Relaxed surfaces of Ge2Te2S (Cmc21)

Miller indices refer to the conventional cell with roughly a = 3.9 Å, b = 23.4 Å, c = 5.8 Å. A slab's termination, or an adsorbate's site, needn't be the most stable one. Unless it was free, the lattice is the bulk crystal's, which may come from another functional.

A (150) slab (12 Ge, 6 S and 12 Te atoms), relaxed in RPBE with the first 10 atoms held:
30
Lattice="5.7761 0 0 0 15.69 0 0 0 21.1613" pbc="T T F"
S 2.338 0.284 10.217
Te 0.127 3.484 10.269
Ge 5.753 0.527 10.419
Ge 5.294 9.934 10.413
Te 5.259 13.204 10.524
Te 2.371 10.203 10.638
Ge 2.865 7.19 10.742
Ge 2.406 13.473 10.748
Te 3.015 4.233 10.893
S 5.226 7.433 10.945
Te 0.645 5.989 6.787
Te 2.74 12.692 7.032
Te 5.261 0.034 7.284
S 2.565 2.692 7.357
Ge 0.331 3.277 7.464
Te 3.038 7.045 7.681
Ge 5.425 12.967 7.673
Ge 2.411 0.428 7.774
Ge 2.963 10.015 7.873
S 5.273 9.837 8.063
S 2.385 13.57 13.099
Ge 0.074 13.392 13.288
Ge 5.299 7.289 13.387
Te 0.15 0.672 13.48
Ge 2.537 10.44 13.488
Ge 3.219 4.44 13.698
S 5.453 5.025 13.804
Te 2.373 7.683 13.878
Te 5.628 10.715 14.129
Te 3.533 1.728 14.375

A (150) slab (12 Ge, 6 S and 12 Te atoms), relaxed in RPBE with the first 15 atoms held:
30
Lattice="5.7761 0 0 0 15.69 0 0 0 21.1613" pbc="T T F"
Te 0.645 5.989 5.537
Te 2.74 12.692 5.782
Te 5.261 0.034 6.034
S 2.565 2.692 6.107
Ge 0.331 3.277 6.214
Te 3.038 7.045 6.431
Ge 5.425 12.967 6.423
Ge 2.411 0.428 6.524
Ge 2.963 10.015 6.623
S 5.273 9.837 6.813
S 2.338 0.284 8.967
Te 0.127 3.484 9.019
Ge 5.753 0.527 9.169
Ge 5.294 9.934 9.163
Te 5.259 13.204 9.274
Ge 2.879 7.13 9.439
Te 2.391 10.257 9.441
Ge 2.394 13.489 9.414
Te 3.122 4.206 9.511
S 5.259 7.428 9.658
S 2.403 13.578 11.784
Ge 0.112 13.387 12.018
Ge 5.336 7.282 12.101
Te 0.178 0.643 12.233
Ge 3.286 4.439 12.337
Ge 2.574 10.423 12.266
S 5.51 5.023 12.516
Te 2.406 7.665 12.63
Te 5.662 10.73 12.893
Te 3.569 1.744 13.092

A (150) slab with H added as an adsorbate (12 Ge, 1 H, 6 S and 12 Te atoms), relaxed in RPBE with the first 15 atoms held:
31
Lattice="5.7761 0 0 0 15.69 0 0 0 21.1613" pbc="T T F"
Te 0.645 5.989 5.537
Te 2.74 12.692 5.782
Te 5.261 0.034 6.034
S 2.565 2.692 6.107
Ge 0.331 3.277 6.214
Te 3.038 7.045 6.431
Ge 5.425 12.967 6.423
Ge 2.411 0.428 6.524
Ge 2.963 10.015 6.623
S 5.273 9.837 6.813
S 2.338 0.284 8.967
Te 0.127 3.484 9.019
Ge 5.753 0.527 9.169
Ge 5.294 9.934 9.163
Te 5.259 13.204 9.274
Te 2.389 10.223 9.436
Te 3.073 4.127 9.533
Ge 2.839 7.092 9.45
Ge 2.386 13.451 9.463
S 5.239 7.413 9.701
S 2.367 13.435 11.826
Ge 5.303 7.576 12.083
Ge 0.054 13.404 12.055
Te 0.19 0.694 12.152
Ge 3.017 4.18 12.324
Ge 2.494 10.222 12.253
S 5.347 4.848 12.487
Te 2.414 7.497 12.622
Te 5.468 10.491 12.749
Te 3.445 1.506 13.023
H 5.285 5.005 13.834

A (150) slab with H added as an adsorbate (12 Ge, 1 H, 6 S and 12 Te atoms), relaxed in RPBE with the first 15 atoms held:
31
Lattice="5.7761 0 0 0 15.69 0 0 0 21.1613" pbc="T T F"
Te 0.645 5.989 5.537
Te 2.74 12.692 5.782
Te 5.261 0.034 6.034
S 2.565 2.692 6.107
Ge 0.331 3.277 6.214
Te 3.038 7.045 6.431
Ge 5.425 12.967 6.423
Ge 2.411 0.428 6.524
Ge 2.963 10.015 6.623
S 5.273 9.837 6.813
S 2.338 0.284 8.967
Te 0.127 3.484 9.019
Ge 5.753 0.527 9.169
Ge 5.294 9.934 9.163
Te 5.259 13.204 9.274
Te 2.386 10.216 9.439
Ge 2.848 7.065 9.498
Ge 2.393 13.437 9.485
Te 3.12 4.123 9.591
S 5.235 7.439 9.727
S 2.393 13.393 11.837
Te 0.231 0.745 12.096
Ge 5.296 7.653 12.118
Ge 0.09 13.485 12.078
Ge 2.454 10.131 12.266
Ge 2.876 4.033 12.42
H 0.007 3.948 12.566
Te 2.377 7.409 12.593
Te 5.409 10.446 12.709
Te 3.386 1.365 12.94
S 4.966 4.844 13.172

A (150) slab (12 Ge, 6 S and 12 Te atoms), relaxed in RPBE with the first 15 atoms held:
30
Lattice="5.7761 0 0 0 15.69 0 0 0 21.1613" pbc="T T F"
Te 0.645 5.989 5.537
Te 2.74 12.692 5.782
Te 5.261 0.034 6.034
S 2.565 2.692 6.107
Ge 0.331 3.277 6.214
Te 3.038 7.045 6.431
Ge 5.425 12.967 6.423
Ge 2.411 0.428 6.524
Ge 2.963 10.015 6.623
S 5.273 9.837 6.813
S 2.338 0.284 8.967
Te 0.127 3.484 9.019
Ge 5.753 0.527 9.169
Ge 5.294 9.934 9.163
Te 5.259 13.204 9.274
Ge 2.869 7.116 9.424
Te 2.396 10.256 9.431
Ge 2.384 13.469 9.437
Te 3.084 4.193 9.478
S 5.254 7.416 9.642
S 2.377 13.541 11.805
Ge 0.078 13.351 12.035
Ge 5.331 7.285 12.077
Te 0.165 0.659 12.192
Ge 3.265 4.447 12.303
Ge 2.561 10.374 12.251
S 5.49 5.018 12.484
Te 2.415 7.625 12.617
Te 5.615 10.624 12.825
Te 3.538 1.741 13.033

A (150) slab with N added as an adsorbate (12 Ge, 1 N, 6 S and 12 Te atoms), relaxed in RPBE with the first 15 atoms held:
31
Lattice="5.7761 0 0 0 15.69 0 0 0 21.1613" pbc="T T F"
Te 0.645 5.989 5.537
Te 2.74 12.692 5.782
Te 5.261 0.034 6.034
S 2.565 2.692 6.107
Ge 0.331 3.277 6.214
Te 3.038 7.045 6.431
Ge 5.425 12.967 6.423
Ge 2.411 0.428 6.524
Ge 2.963 10.015 6.623
S 5.273 9.837 6.813
S 2.338 0.284 8.967
Te 0.127 3.484 9.019
Ge 5.753 0.527 9.169
Ge 5.294 9.934 9.163
Te 5.259 13.204 9.274
Te 2.965 4.204 9.209
Ge 2.399 13.507 9.157
Ge 2.74 7.205 9.424
Te 2.355 10.236 9.549
S 5.117 7.386 9.676
S 2.483 13.949 11.617
Ge 3.027 4.426 11.916
Ge 5.152 7.135 12.145
Te 0.234 0.706 12.237
N 1.46 12.813 12.275
Ge 5.351 13.342 12.261
S 5.189 4.768 12.447
Ge 1.878 10.899 12.488
Te 2.144 6.877 12.586
Te 2.58 2.031 13.086
Te 4.482 11.139 13.455

A (150) slab (12 Ge, 6 S and 12 Te atoms), relaxed in RPBE with the first 15 atoms held:
30
Lattice="5.7761 0 0 0 15.69 0 0 0 21.1613" pbc="T T F"
Te 0.645 5.989 5.537
Te 2.74 12.692 5.782
Te 5.261 0.034 6.034
S 2.565 2.692 6.107
Ge 0.331 3.277 6.214
Te 3.038 7.045 6.431
Ge 5.425 12.967 6.423
Ge 2.411 0.428 6.524
Ge 2.963 10.015 6.623
S 5.273 9.837 6.813
S 2.338 0.284 8.967
Te 0.127 3.484 9.019
Ge 5.753 0.527 9.169
Ge 5.294 9.934 9.163
Te 5.259 13.204 9.274
Te 2.985 4.164 9.246
Ge 2.382 13.453 9.18
Ge 2.763 7.13 9.376
Te 2.37 10.178 9.443
S 5.148 7.379 9.633
S 2.467 13.377 11.773
Ge 3.011 4.489 11.954
Ge 5.174 7.196 12.08
Ge 2.375 11.038 12.144
Ge 4.895 13.404 12.087
Te 0.069 1.083 12.182
S 5.173 4.833 12.469
Te 2.167 6.979 12.571
Te 5.27 10.746 12.767
Te 2.433 2.106 13.133

A (150) slab (12 Ge, 6 S and 12 Te atoms), relaxed in RPBE with the first 15 atoms held:
30
Lattice="5.7761 0 0 0 15.69 0 0 0 21.1613" pbc="T T F"
Te 0.645 5.989 5.537
Te 2.74 12.692 5.782
Te 5.261 0.034 6.034
S 2.565 2.692 6.107
Ge 0.331 3.277 6.214
Te 3.038 7.045 6.431
Ge 5.425 12.967 6.423
Ge 2.411 0.428 6.524
Ge 2.963 10.015 6.623
S 5.273 9.837 6.813
S 2.338 0.284 8.967
Te 0.127 3.484 9.019
Ge 5.753 0.527 9.169
Ge 5.294 9.934 9.163
Te 5.259 13.204 9.274
Ge 2.399 13.473 9.172
Ge 2.811 7.137 9.39
Te 2.406 10.237 9.468
S 5.188 7.41 9.628
Te 2.757 4.181 9.671
S 2.404 13.47 11.751
Ge 5.315 7.234 12.103
Ge 2.556 11.118 12.135
Ge 0.023 13.503 12.072
Te 0.032 0.927 12.242
Ge 1.778 4.579 12.202
S 5.319 4.864 12.332
Te 5.623 10.757 12.813
Te 2.607 7.006 12.888
Te 2.247 2.178 13.315

A (150) slab with OH added as an adsorbate (12 Ge, 1 H, 1 O, 6 S and 12 Te atoms), relaxed in RPBE with the first 15 atoms held:
32
Lattice="5.7761 0 0 0 15.69 0 0 0 21.1613" pbc="T T F"
Te 0.645 5.989 5.537
Te 2.74 12.692 5.782
Te 5.261 0.034 6.034
S 2.565 2.692 6.107
Ge 0.331 3.277 6.214
Te 3.038 7.045 6.431
Ge 5.425 12.967 6.423
Ge 2.411 0.428 6.524
Ge 2.963 10.015 6.623
S 5.273 9.837 6.813
S 2.338 0.284 8.967
Te 0.127 3.484 9.019
Ge 5.753 0.527 9.169
Ge 5.294 9.934 9.163
Te 5.259 13.204 9.274
Ge 2.422 13.459 9.124
Ge 2.746 7.026 9.359
Te 2.378 10.213 9.465
S 5.198 7.28 9.77
Te 2.587 4.139 10.136
S 2.445 13.501 11.715
Ge 4.923 6.966 12.047
O 3.182 7.513 11.99
Ge 0.109 13.655 12.026
Te 5.313 0.683 12.123
Ge 2.523 11.126 12.19
S 5.04 4.777 12.545
Ge 1.634 4.497 12.816
H 2.695 7.509 12.843
Te 5.667 10.976 13.184
Te 1.595 1.857 13.539
Te 0.36 8.237 13.974

A (150) slab with OH added as an adsorbate (12 Ge, 1 H, 1 O, 6 S and 12 Te atoms), relaxed in RPBE with the first 15 atoms held:
32
Lattice="5.7761 0 0 0 15.69 0 0 0 21.1613" pbc="T T F"
Te 0.645 5.989 5.537
Te 2.74 12.692 5.782
Te 5.261 0.034 6.034
S 2.565 2.692 6.107
Ge 0.331 3.277 6.214
Te 3.038 7.045 6.431
Ge 5.425 12.967 6.423
Ge 2.411 0.428 6.524
Ge 2.963 10.015 6.623
S 5.273 9.837 6.813
S 2.338 0.284 8.967
Te 0.127 3.484 9.019
Ge 5.753 0.527 9.169
Ge 5.294 9.934 9.163
Te 5.259 13.204 9.274
Ge 2.401 13.479 9.129
Te 2.358 10.274 9.444
Te 2.839 4.282 9.451
Ge 2.662 7.224 9.46
S 5.058 7.339 9.685
S 2.941 13.591 11.664
Ge 5.063 7.098 12.101
Ge 2.661 4.646 12.224
Ge 2.764 11.177 12.241
Te 0.156 0.734 12.33
S 4.974 4.84 12.55
Te 2.156 7.64 12.515
Te 2.565 1.893 13.137
Ge 1.185 14.011 13.12
Te 0.249 11.59 13.355
O 1.895 14.322 14.76
H 2.225 15.239 14.828

A (150) slab with OH added as an adsorbate (12 Ge, 1 H, 1 O, 6 S and 12 Te atoms), relaxed in RPBE with the first 15 atoms held:
32
Lattice="5.7761 0 0 0 15.69 0 0 0 21.1613" pbc="T T F"
Te 0.645 5.989 5.537
Te 2.74 12.692 5.782
Te 5.261 0.034 6.034
S 2.565 2.692 6.107
Ge 0.331 3.277 6.214
Te 3.038 7.045 6.431
Ge 5.425 12.967 6.423
Ge 2.411 0.428 6.524
Ge 2.963 10.015 6.623
S 5.273 9.837 6.813
S 2.338 0.284 8.967
Te 0.127 3.484 9.019
Ge 5.753 0.527 9.169
Ge 5.294 9.934 9.163
Te 5.259 13.204 9.274
Ge 2.421 13.423 9.108
Ge 2.689 6.949 9.305
Te 2.366 10.189 9.446
Te 2.961 4.052 9.548
S 5.066 7.26 9.901
S 2.446 13.398 11.709
O 2.862 7.358 12.03
Te 0.287 0.818 12.118
Ge 0.136 13.738 12.054
Ge 4.643 6.956 12.153
Ge 2.414 11.041 12.2
Ge 2.778 4.001 12.4
S 4.961 4.848 12.83
H 2.391 7.459 12.884
Te 3.394 1.369 12.959
Te 5.488 11.027 13.187
Te 0.027 8.33 14.041

A (1 11 0) slab (36 Ge, 18 S and 36 Te atoms), relaxed in r2SCAN+rVV10:
90
Lattice="5.7799 0 0 0 24.1693 0 0 0 30.1078" pbc="T T F"
Te 5.713 16.51 7.164
Ge 2.59 7.931 7.307
Te 0.688 0.48 7.358
S 4.957 7.901 7.508
Ge 2.78 16.741 7.723
Te 2.232 10.601 7.848
Te 3.137 1.443 7.987
S 2.801 18.981 8.003
Ge 0.501 19.201 8.045
Ge 5.2 10.222 8.224
Te 0.591 22.256 8.968
Ge 2.618 4.323 9.067
Te 5.325 13.326 9.083
S 4.979 4.417 9.186
Ge 2.511 13.361 9.435
Ge 5.123 6.857 9.754
Te 2.159 7.077 9.911
Te 3.162 22.362 9.918
S 2.505 15.848 9.965
Ge 0.128 16.016 10.031
Ge 2.834 0.895 10.795
Te 0.192 18.837 10.84
Te 5.142 9.756 10.916
S 5.14 1.076 11.08
Ge 2.319 9.895 11.054
Ge 5.188 3.557 11.505
S 2.356 12.424 11.617
Te 2.207 3.627 11.684
Te 2.822 19.015 11.717
Ge 0.011 12.629 11.841
Ge 2.762 21.683 12.749
Te 5.09 6.368 12.788
Te 0.171 15.252 12.901
S 5.099 21.733 12.934
Ge 2.318 6.516 13.063
Ge 5.209 0.212 13.414
S 2.269 8.988 13.429
Te 3.063 15.474 13.547
Te 2.218 0.233 13.602
Ge 5.754 9.155 13.889
Ge 2.751 18.16 14.489
Te 5.099 2.947 14.623
Te 0.149 11.839 14.702
S 5.091 18.332 14.717
Ge 2.309 3.056 14.946
Ge 5.199 20.812 15.162
S 2.201 5.536 15.391
Te 3.039 12.029 15.406
Te 2.209 20.921 15.485
Ge 5.641 5.707 15.619
Ge 2.864 14.713 16.219
Te 5.108 23.635 16.505
Te 0.173 8.394 16.561
S 5.159 14.88 16.679
Ge 2.319 23.656 16.693
Ge 5.208 17.352 17.045
S 2.209 2.135 17.174
Te 3.061 8.616 17.206
Te 2.2 17.5 17.319
Ge 5.652 2.185 17.359
Ge 2.901 11.238 18.267
Te 5.712 4.852 18.39
Te 5.097 20.241 18.424
S 5.246 11.444 18.491
Ge 2.298 20.311 18.603
S 2.25 22.792 19.028
Ge 5.209 13.973 19.054
Te 2.252 14.112 19.192
Te 3.081 5.031 19.267
Ge 5.724 22.973 19.313
Ge 3.018 7.852 20.076
S 5.395 8.02 20.143
Te 0.272 1.505 20.19
Te 5.049 16.791 20.197
Ge 2.233 17.011 20.354
Ge 5.401 10.506 20.673
S 2.089 19.451 20.922
Te 2.435 10.542 21.025
Ge 5.508 19.545 21.041
Te 3.481 1.612 21.14
Ge 2.31 13.646 21.883
Ge 3.391 4.667 22.063
S 5.691 4.887 22.105
Te 0.247 22.425 22.121
Te 5.121 13.267 22.26
Ge 5.67 7.127 22.385
S 2.067 15.967 22.599
Te 3.578 23.388 22.75
Ge 5.48 15.937 22.801
Te 2.823 7.357 22.944

A (132) slab (20 Ge, 10 S and 20 Te atoms), relaxed in r2SCAN+rVV10 with the first 19 atoms held:
50
Lattice="9.6613 0 0 -5.0087 11.9568 0 0 0 25.729" pbc="T T F"
Te 2.581 6.214 10.63
S 5.873 4.099 11.215
Ge 1.381 3.683 11.562
S 2.593 10.133 11.837
Te 4.732 0.65 11.951
Te -0.098 1.307 12.151
Te 5.861 8.028 12.39
Ge -1.899 10.287 12.357
Ge 1.094 8.238 12.543
Te -0.521 5.541 12.846
Ge 4.373 5.282 12.855
S 2.771 3.427 13.431
Ge 7.94 3.01 13.778
S -0.508 9.46 14.053
Te -3.378 11.934 14.167
Te 6.461 0.634 14.367
Te 2.759 7.355 14.606
Ge 4.66 9.614 14.573
Ge -2.008 7.565 14.759
Ge -1.805 5.089 7.19
Te 6.45 2.706 7.622
Te 2.759 9.531 7.927
Ge 4.56 11.532 7.878
Te 5.883 6.801 8.23
Ge -2.548 9.269 8.198
Ge 0.769 6.686 8.634
S -0.612 4.853 9.203
Ge 4.557 4.092 9.286
Te 8.049 1.374 9.508
S -3.967 10.477 9.717
Te 3.094 1.821 9.937
Ge 1.254 10.986 10.011
Te -0.647 8.612 10.097
Ge 3.963 8.813 10.368
Ge -2.322 6.039 10.696
Ge 1.345 4.842 15.089
Te 5.919 4.86 15.159
S -0.423 2.806 15.745
S -3.492 8.909 16.131
Te 2.885 11.214 16.256
Ge 1.364 8.965 16.732
Ge -1.73 4.314 16.804
Te 3.949 0.785 16.889
Ge 4.797 3.321 17.046
Te -0.555 6.606 17.057
Ge 4.108 7.037 17.102
Te 2.656 4.6 17.716
S 6.634 3.402 18.395
S 2.866 8.463 18.387
Te 0.679 11.499 18.46

A (192) slab (28 Ge, 14 S and 28 Te atoms), relaxed in r2SCAN+rVV10 with the first 27 atoms held:
70
Lattice="9.6613 0 0 -5.3647 15.4756 0 0 0 27.1968" pbc="T T F"
S 5.517 10.123 11.229
Ge 1.025 9.598 11.363
Ge -0.348 2.863 11.494
Ge -2.542 12.046 11.507
Te 2.225 12.284 11.609
Te 1.274 5.132 12.125
Te -1.055 14.725 12.266
Ge 3.839 14.849 12.494
Te 6.105 5.64 12.587
S 1.043 1.388 12.67
S 2.415 8.564 12.941
Ge -2.077 8.038 13.075
Ge 6.211 1.304 13.206
Ge 4.017 10.486 13.219
Te -0.877 10.725 13.321
Te 7.834 3.573 13.837
Te -4.156 13.166 13.978
Ge 0.738 13.29 14.206
Te 3.003 4.08 14.299
S 2.237 15.304 14.382
S -0.686 7.004 14.653
Ge 4.482 6.479 14.787
Ge 0.916 8.927 14.931
Ge -2.255 15.22 14.918
Te 5.683 9.165 15.033
Te 4.732 2.014 15.549
Te 2.403 11.606 15.69
Te 6.025 10.27 7.436
Te 4.366 3.22 7.515
Ge -2.199 12.874 8.019
Ge 5.93 6.112 8.088
Te 0.064 14.82 8.241
Te -1.976 8.273 8.424
Te 0.866 2.611 9.011
Te 2.657 8.773 9.05
S 7.282 4.741 9.43
Ge 5.9 2.993 9.536
Ge 4.281 11.041 9.473
S -0.994 11.573 9.604
Te -4.194 13.904 9.643
Ge 2.872 4.288 9.76
Te 4.219 6.795 10.199
Te 7.462 1.008 10.262
Ge 0.229 13.377 10.318
Ge 2.404 0.803 10.612
Te -0.405 7.178 10.897
S 4.305 3.093 11.163
Ge -2.294 11.677 15.784
Te 0.167 2.271 16.124
S -0.834 13.768 16.076
Ge 1.284 4.877 16.355
S 5.644 5.463 16.503
Ge -2.097 7.46 16.547
Ge 4.233 13.839 16.655
Te 2.477 7.663 16.946
Te 1.812 0.344 17.298
Ge 4.193 10.42 17.514
Te -0.949 9.916 17.68
S -4.083 12.327 17.805
S 2.719 4.092 18.059
Ge 1.036 12.099 18.063
Ge 4.208 5.968 18.323
Te 6.554 1.11 18.434
Ge 8.593 2.788 18.438
Te -1.096 5.407 18.633
Te 2.748 14.416 19.042
Ge 1.16 8.805 19.108
S 2.444 10.754 19.389
Ge 1.238 4.57 19.962
S 0.336 2.398 20.085

A (192) slab (40 Ge, 20 S and 40 Te atoms), relaxed in r2SCAN+rVV10 with the first 30 atoms held:
100
Lattice="9.6613 0 0 -5.3647 15.4756 0 0 0 32.3329" pbc="T T F"
Te 7.834 3.573 13.837
Te -4.156 13.166 13.978
Ge 0.738 13.29 14.206
Te 3.003 4.08 14.299
S 2.237 15.304 14.382
S -0.686 7.004 14.653
Ge 4.482 6.479 14.787
Ge 0.916 8.927 14.931
Ge -2.255 15.22 14.918
Te 5.683 9.165 15.033
Te 4.732 2.014 15.549
Te 2.403 11.606 15.69
Ge -2.364 11.731 15.918
Te -0.098 2.521 16.011
S -0.864 13.745 16.094
S 5.873 5.445 16.365
Ge 1.381 4.92 16.499
Ge -2.186 7.368 16.643
Ge 4.304 13.661 16.63
Te 2.581 7.606 16.745
Te 1.63 0.454 17.261
Te -0.699 10.047 17.402
Ge 4.195 10.171 17.63
Te 6.461 0.962 17.723
S -3.966 12.186 17.806
S 2.771 3.886 18.077
Ge 7.94 3.36 18.211
Ge 1.203 12.101 18.342
Ge 4.373 5.808 18.355
Te -0.521 6.047 18.457
Te 4.508 3.287 7.263
Te 6.07 10.341 7.437
Ge 6.045 6.182 8.029
Ge -2.159 12.695 8.072
Te 0.333 14.703 8.277
Te -1.857 8.333 8.411
Te 1.02 2.511 8.73
Te 2.679 8.693 8.991
Ge 5.965 3.013 9.329
S 7.363 4.752 9.351
Ge 2.982 4.276 9.461
Ge 4.277 10.963 9.514
Te -4.181 13.796 9.574
S -1.02 11.486 9.746
Te 7.47 0.936 9.83
Te 4.314 6.759 10.143
Ge 2.541 0.712 10.348
Ge 0.265 13.238 10.39
Te -0.421 7.16 10.849
S 4.365 3.097 10.931
Ge -0.199 2.862 11.183
S 5.512 9.973 11.245
Ge 1.099 9.477 11.306
Te 2.363 12.281 11.643
Ge -2.715 12.017 11.68
Te 1.308 5.079 11.86
Te -1.066 14.604 12.222
S 1.244 1.324 12.269
Ge 3.822 14.797 12.496
Te 6.157 5.651 12.677
S 2.47 8.48 12.915
Ge -2.064 8.028 13.081
Ge 4.011 10.345 13.194
Ge 6.204 1.394 13.261
Te -0.829 10.71 13.377
Te 2.758 14.356 18.937
Te 5.882 8.483 19.117
Ge 1.082 8.634 19.249
Te -1.891 14.689 19.402
S 2.581 10.623 19.519
Ge 4.717 1.754 19.767
S -0.422 2.322 19.852
Ge 1.253 4.347 20.022
Ge -1.862 10.525 20.055
Te 5.988 4.513 20.269
Te -0.226 12.734 20.666
Te 2.765 6.843 20.938
Ge -2.004 7.073 21.011
S -0.481 9.078 21.239
Te 4.809 12.973 21.217
Ge 1.676 0.083 21.389
S 5.971 0.822 21.508
Ge 7.801 2.769 21.689
Ge 4.643 9.081 21.762
Te 2.742 2.987 22.05
Te -3.181 11.102 22.439
Ge 4.586 5.576 22.641
Te -0.652 5.26 22.823
S 5.988 7.571 22.919
S -2.251 14.873 23.132
Ge 4.55 1.316 23.347
Ge 1.365 7.322 23.279
Ge 3.625 13.525 23.546
Te 1.614 11.822 23.61
Te 8.917 0.656 23.688
Te 3.204 9.672 24.159
Ge 1.42 4.084 24.255
S 2.7 5.972 24.628
Ge -3.758 15.37 25.016
S 5.058 13.178 25.177

A (170) slab (32 Ge, 16 S and 32 Te atoms), relaxed in r2SCAN+rVV10:
80
Lattice="5.7799 0 0 0 17.7327 0 0 0 33.772" pbc="T T F"
Te 0.589 8.27 6.471
Te 1.078 12.85 6.969
Ge 3.11 7.573 7.425
Ge 1.439 10.358 7.661
S 3.601 9.87 7.75
Te 3.314 13.521 8.38
Te 2.237 1.661 8.812
Ge 2.644 16.508 8.861
S 5.001 16.635 9.031
Te 5.255 4.583 9.133
Ge 5.173 1.365 9.236
Ge 2.426 4.814 9.605
S 2.408 7.199 9.787
Ge 0.07 7.485 9.765
Te 0.369 10.349 10.129
Ge 2.682 13.518 11.139
Te 2.876 10.699 11.196
S 4.989 13.677 11.458
Ge 5.131 16.175 11.452
Ge 2.287 1.768 11.606
Te 2.166 16.357 11.57
S 2.265 4.278 11.892
Te 5.115 1.479 11.955
Ge 5.671 4.463 12.109
Te 5.718 7.317 12.61
Te 2.579 7.837 13.374
Ge 2.515 10.665 13.965
Ge 5.005 13.386 13.965
S 4.828 10.658 14.066
Te 1.999 13.448 14.128
Te 4.961 16.274 14.568
S 2.209 1.134 14.91
Ge 2.186 16.543 14.975
Te 0.215 4.263 15.102
Ge 5.741 1.512 15.208
Te 2.948 4.649 15.776
Ge 2.553 7.445 16.244
S 4.9 7.676 16.418
Ge 4.949 10.217 16.491
Te 1.946 10.362 16.721
Te 4.836 13.286 17.051
Ge 2.059 13.43 17.281
S 2.01 15.971 17.354
Ge 5.443 16.202 17.528
Te 0.058 1.266 17.996
Ge 2.851 4.403 18.564
Te 3.105 1.652 18.67
Ge 5.076 7.104 18.797
S 5.099 4.781 18.862
Te 2.071 7.373 19.204
Te 4.889 10.199 19.644
S 1.938 12.989 19.706
Ge 2.115 10.262 19.807
Ge 5.405 12.983 19.807
Te 5.469 15.81 20.397
Te 2.828 16.33 21.162
Ge 2.781 1.452 21.663
Te 2.225 4.436 21.817
S 5.155 1.637 21.88
Ge 5.177 4.147 22.166
Te 5.056 7.291 22.202
Ge 2.241 7.472 22.32
S 2.099 9.971 22.314
Ge 5.572 10.13 22.633
Te 5.766 12.948 22.576
Te 3.259 13.299 23.643
Ge 2.96 16.163 24.007
S 5.298 16.449 23.985
Ge 5.316 1.1 24.167
Ge 2.283 4.549 24.536
Te 2.365 1.332 24.639
S 2.111 7.013 24.741
Ge 5.534 7.139 24.911
Te 5.127 4.254 24.96
Te 0.424 10.127 25.392
S 0.711 13.777 26.022
Ge 4.328 13.289 26.111
Ge 0.22 16.075 26.347
Te 3.968 10.797 26.803
Te 3.479 15.378 27.301

A (151) slab (16 Ge, 8 S and 16 Te atoms), relaxed in r2SCAN+rVV10 with the first 15 atoms held:
40
Lattice="6.9563 0 0 -1.5714 13.9839 0 0 0 24.6058" pbc="T T F"
Ge 2.348 12.032 10.639
Te 4.909 1.045 10.708
Te 0.693 6.149 10.844
Ge 6.473 3.543 10.896
S 1.201 9.819 10.991
S 1.448 2.555 11.783
Te 4.662 11.342 12.048
Ge 0.442 0.288 12.213
Ge 4.072 8.469 12.393
Te 3.094 5.786 12.554
Ge 0.195 10.182 13.27
Te 1.184 13.18 13.339
Ge 4.319 1.694 13.528
Te 5.495 4.3 13.475
S 6.003 7.969 13.623
Ge 1.245 11.953 6.927
Te 0.513 9.322 7.168
Te 1.794 1.535 7.822
Te 2.991 8.055 8.007
Ge 4.042 13.903 8.099
S 3.147 11.714 8.303
Ge 1.748 5.603 8.357
Te -0.44 13.011 9.032
S 3.657 4.492 9.272
Ge -0.649 10.05 9.565
Ge 2.851 2.528 9.919
Te 5.228 7.574 9.975
S 6.314 0.702 14.288
Ge 3.75 12.307 14.621
Ge 1.826 6.233 14.984
Te 2.541 9.53 14.963
Te 1.003 3.724 15.531
Ge 4.667 8.005 15.607
Ge 0.682 13.778 16.011
Te 3.321 2.303 16.133
S 3.846 6.028 16.138
Te -0.802 11.401 16.709
S 2.625 12.948 16.922
Ge 1.794 10.798 17.403
Te 5.927 8.728 17.663

A (150) slab (16 Ge, 8 S and 16 Te atoms), relaxed in r2SCAN+rVV10 with the first 20 atoms held:
40
Lattice="5.7799 0 0 0 14.9849 0 0 0 23.7146" pbc="T T F"
S 2.338 0.405 10.085
Te 0.133 3.488 10.158
Ge 5.313 9.572 10.234
Ge 0.013 0.633 10.278
Te 2.317 9.759 10.393
Te 5.207 12.725 10.366
Ge 2.903 6.867 10.481
Ge 2.423 12.912 10.525
Te 3.023 4.012 10.601
S 5.228 7.094 10.674
S 2.338 12.89 13.041
Te 0.133 0.988 13.113
Ge 5.313 7.072 13.19
Ge 0.013 13.118 13.233
Te 2.317 7.26 13.348
Te 5.207 10.225 13.322
Ge 2.903 4.367 13.437
Ge 2.423 10.412 13.48
Te 3.023 1.512 13.557
S 5.228 4.595 13.629
Te 0.465 5.902 6.873
Te 5.228 0.274 7.195
S 2.5 2.737 7.234
Te 2.251 12.501 7.162
Ge 0.288 3.225 7.421
Te 2.957 6.795 7.604
Ge 5.313 12.498 7.643
Ge 2.547 0.489 7.702
Ge 2.839 9.69 7.735
S 5.143 9.603 7.865
S 2.254 10.382 15.849
Ge 5.436 4.51 16.013
Ge 5.729 10.294 15.979
Ge 2.423 7.487 16.072
Te 0.067 13.189 16.111
Ge 3.178 1.775 16.294
S 5.39 2.263 16.481
Te 2.338 4.726 16.52
Te 5.141 7.484 16.553
Te 3.355 14.082 16.841

A (131) slab (16 Ge, 8 S and 16 Te atoms), relaxed in r2SCAN+rVV10 with the first 14 atoms held:
40
Lattice="6.9563 0 0 -3.7254 12.4167 0 0 0 25.5865" pbc="T T F"
Ge 5.491 3.486 11.007
S 3.019 8.134 11.17
Te -2.291 11.455 11.239
S 4.344 1.398 11.82
Ge 2.013 6.009 12.07
Te 0.848 3.11 12.529
Te 0.11 10.197 12.454
Ge -1.066 7.661 13.057
Te 4.326 5.181 13.402
Ge 0.258 0.376 13.476
Ge 3.337 2.236 13.97
S 0.865 6.884 14.133
Te 2.512 10.205 14.202
S 2.19 0.148 14.784
Ge 3.651 10.253 7.212
Ge 4.664 2.885 7.429
Te 2.618 7.692 7.427
Te 3.691 0.377 8.062
Ge 0.614 4.651 8.077
S -1.515 9.536 8.563
S -0.404 2.655 8.844
Te 3.096 4.321 9.293
Ge 4.383 7.699 9.311
Te 2.244 11.571 9.342
Ge 1.079 9.02 9.958
Te -0.409 6.264 10.197
Ge 2.451 1.568 10.416
Ge -0.19 4.746 14.872
Te -1.995 8.917 15.361
Te 5.67 1.922 15.703
Ge 3.712 6.68 16.3
Ge 1.308 11.064 16.547
Te 2.398 3.974 16.565
Ge 0.815 0.584 16.675
S -1.224 5.698 17.042
Te 0.576 8.744 17.698
S 3.349 11.17 17.661
Ge 4.863 3.668 17.809
Te 1.83 2.029 18.483
Te 2.844 7.603 18.675
